Relaxed surfaces of Y3OBi2 (P4/nmm)

Miller indices refer to the conventional cell with roughly a = 4.5 Å, c = 15.2 Å. A slab's termination, or an adsorbate's site, needn't be the most stable one. Unless it was free, the lattice is the bulk crystal's, which may come from another functional.

A (001) slab (4 Bi, 2 O and 6 Y atoms), relaxed in r2SCAN:
12
Lattice="4.4911 0 0 0 4.4911 0 0 0 27.4108" pbc="T T F"
Bi 1.123 1.123 7.505
Y 3.368 3.368 7.907
Y 1.123 1.123 10.692
Bi 3.368 3.368 11.053
O 1.123 1.123 13.033
Y 3.368 1.123 13.705
Y 1.123 3.368 13.705
O 3.368 3.368 14.377
Bi 1.123 1.123 16.357
Y 3.368 3.368 16.719
Y 1.123 1.123 19.504
Bi 3.368 3.368 19.905

A (110) slab (16 Bi, 8 O and 24 Y atoms), relaxed in r2SCAN:
48
Lattice="6.3514 0 0 0 15.1747 0 0 0 28.0028" pbc="T T F"
Y 1.588 0 7.967
Bi 6.316 2.696 8.991
Bi 3.211 12.478 8.991
Bi 3.168 6.095 9.065
Bi 0.008 9.08 9.065
O 3.011 0.812 9.334
O 0.165 14.363 9.334
Y 3.134 3.07 9.505
Y 6.344 5.993 9.485
Y 3.183 9.182 9.485
Y 0.042 12.105 9.505
Y 4.764 0 10.485
Y 1.588 0 10.997
O 6.279 0.647 12.338
Y 6.295 2.962 12.31
Y 3.232 12.212 12.31
O 3.248 14.528 12.338
Y 3.161 5.996 12.351
Y 0.015 9.178 12.351
Bi 3.112 2.702 12.528
Bi 6.338 6.051 12.513
Bi 3.189 9.124 12.513
Bi 0.064 12.472 12.528
Y 4.764 0 13.891
Y 1.588 0 14.112
Bi 6.288 2.702 15.475
Bi 3.162 6.051 15.49
Bi 0.013 9.124 15.49
Bi 3.239 12.472 15.475
O 3.104 0.647 15.664
Y 3.119 2.962 15.692
Y 6.337 5.996 15.652
Y 3.19 9.178 15.652
Y 0.057 12.212 15.692
O 0.072 14.528 15.664
Y 4.764 0 17.006
Y 1.588 0 17.517
Y 6.309 3.07 18.498
Y 3.169 5.993 18.518
Y 0.007 9.182 18.518
Y 3.218 12.105 18.498
O 6.186 0.812 18.668
O 3.341 14.363 18.668
Bi 6.344 6.095 18.937
Bi 3.183 9.08 18.937
Bi 3.14 2.696 19.011
Bi 0.036 12.478 19.011
Y 4.764 0 20.035

A (111) slab (16 Bi, 8 O and 24 Y atoms), relaxed in r2SCAN:
48
Lattice="6.3514 0 0 3.1757 15.5035 0 0 0 27.4648" pbc="T T F"
O 6.351 0.354 7.974
Bi 3.176 2.187 8.018
Y 6.351 2.507 8.322
Bi 6.351 5.606 8.612
Y 3.176 5.446 8.992
Y 4.754 14.961 9.063
Y 7.949 14.961 9.063
Bi 3.176 8.615 9.2
Y 6.351 8.584 9.581
Bi 6.351 12 9.672
Y 3.176 11.59 10.119
O 3.176 13.922 10.462
O 6.351 15.192 10.796
Bi 6.351 1.674 11.319
Y 3.176 1.942 11.258
Y 6.351 4.905 11.815
Bi 3.176 4.942 11.985
Y 4.761 14.217 12.18
Y 7.942 14.217 12.18
Y 3.176 8.046 12.409
Bi 6.351 7.95 12.551
Y 6.351 11.016 12.981
Bi 3.176 11.247 13.162
O 6.351 13.253 13.572
O 3.176 14.501 13.893
Bi 3.176 1.004 14.303
Y 6.351 1.235 14.484
Bi 6.351 4.301 14.913
Y 3.176 4.205 15.056
Y 4.766 13.538 15.285
Y 7.937 13.538 15.285
Bi 3.176 7.309 15.479
Y 6.351 7.346 15.65
Bi 6.351 10.577 16.146
Y 3.176 10.309 16.207
O 3.176 12.562 16.669
O 6.351 13.832 17.003
Y 3.176 0.661 17.345
Bi 6.351 0.251 17.793
Y 6.351 3.667 17.884
Bi 3.176 3.636 18.265
Y 4.774 12.794 18.402
Y 7.929 12.794 18.402
Y 3.176 6.805 18.473
Bi 6.351 6.645 18.853
Y 6.351 9.744 19.143
Bi 3.176 10.064 19.447
O 6.351 11.897 19.491
